Relaxed structures: Li2RaSiS4

One point defect at a time was put into Li2RaSiS4: S-on-Si antisite; Ra vacancy. The perfect cell has 32 atoms. Its lattice was held, and the atoms relaxed.

Li2RaSiS4 (I-42m), relaxed in PBEsol (VASP):
{"group": "I-42m", "cell": {"a": 6.607, "c": 8.132}, "sites": [["Li", "4d", 0, 0.5, 0.25], ["Ra", "2a", 0, 0, 0], ["S", "8i", 0.1857, 0.1857, 0.3468], ["Si", "2b", 0, 0, 0.5]]}

A neutral S-on-Si antisite in Li2RaSiS4 (I-42m), 32-atom cell, relaxed in r2SCAN (VASP):
{"group": "I-4m2", "cell": {"a": 9.402, "c": 16.569}, "sites": [["Li", "16j", 0.2473, 0.2484, 0.6267], ["Ra", "4e", 0, 0, 0.2501], ["Ra", "4f", 0, 0.5, 0.5002], ["S", "2a", 0, 0, 0], ["S", "8i", 0, 0.184, 0.5754], ["S", "8i", 0, 0.1938, 0.0827], ["S", "8i", 0, 0.3157, 0.3251], ["S", "8i", 0, 0.3161, 0.8252], ["Si", "2b", 0, 0, 0.5], ["Si", "2c", 0, 0.5, 0.25], ["Si", "2d", 0, 0.5, 0.75]]}

A neutral S-on-Si antisite in Li2RaSiS4 (I-42m), 32-atom cell, relaxed in PBEsol (VASP):
{"group": "I-4m2", "cell": {"a": 9.343, "c": 16.265}, "sites": [["Li", "16j", 0.2479, 0.249, 0.6267], ["Ra", "4e", 0, 0, 0.2502], ["Ra", "4f", 0, 0.5, 0.5003], ["S", "2a", 0, 0, 0], ["S", "8i", 0, 0.1857, 0.5766], ["S", "8i", 0, 0.1948, 0.0835], ["S", "8i", 0, 0.3141, 0.3266], ["S", "8i", 0, 0.3142, 0.8264], ["Si", "2b", 0, 0, 0.5], ["Si", "2c", 0, 0.5, 0.25], ["Si", "2d", 0, 0.5, 0.75]]}

A neutral Ra vacancy in Li2RaSiS4 (I-42m), 32-atom cell, spin-polarized, relaxed in r2SCAN (VASP):
{"group": "I-4m2", "cell": {"a": 9.402, "c": 16.569}, "sites": [["Li", "16j", 0.2381, 0.2412, 0.8837], ["Ra", "2b", 0, 0, 0.5], ["Ra", "2c", 0, 0.5, 0.25], ["Ra", "2d", 0, 0.5, 0.75], ["S", "8i", 0, 0.1805, 0.8219], ["S", "8i", 0, 0.1858, 0.3289], ["S", "8i", 0, 0.3149, 0.0715], ["S", "8i", 0, 0.3162, 0.5769], ["Si", "4e", 0, 0, 0.2551], ["Si", "4f", 0, 0.5, 0.5018]]}

A neutral Ra vacancy in Li2RaSiS4 (I-42m), 32-atom cell, spin-polarized, relaxed in PBEsol (VASP) (doubtful):
{"group": "I-4m2", "cell": {"a": 9.343, "c": 16.265}, "sites": [["Li", "16j", 0.2372, 0.242, 0.8844], ["Ra", "2b", 0, 0, 0.5], ["Ra", "2c", 0, 0.5, 0.25], ["Ra", "2d", 0, 0.5, 0.75], ["S", "8i", 0, 0.1826, 0.8224], ["S", "8i", 0, 0.1875, 0.331], ["S", "8i", 0, 0.3103, 0.0729], ["S", "8i", 0, 0.3154, 0.5767], ["Si", "4e", 0, 0, 0.2556], ["Si", "4f", 0, 0.5, 0.0014]]}
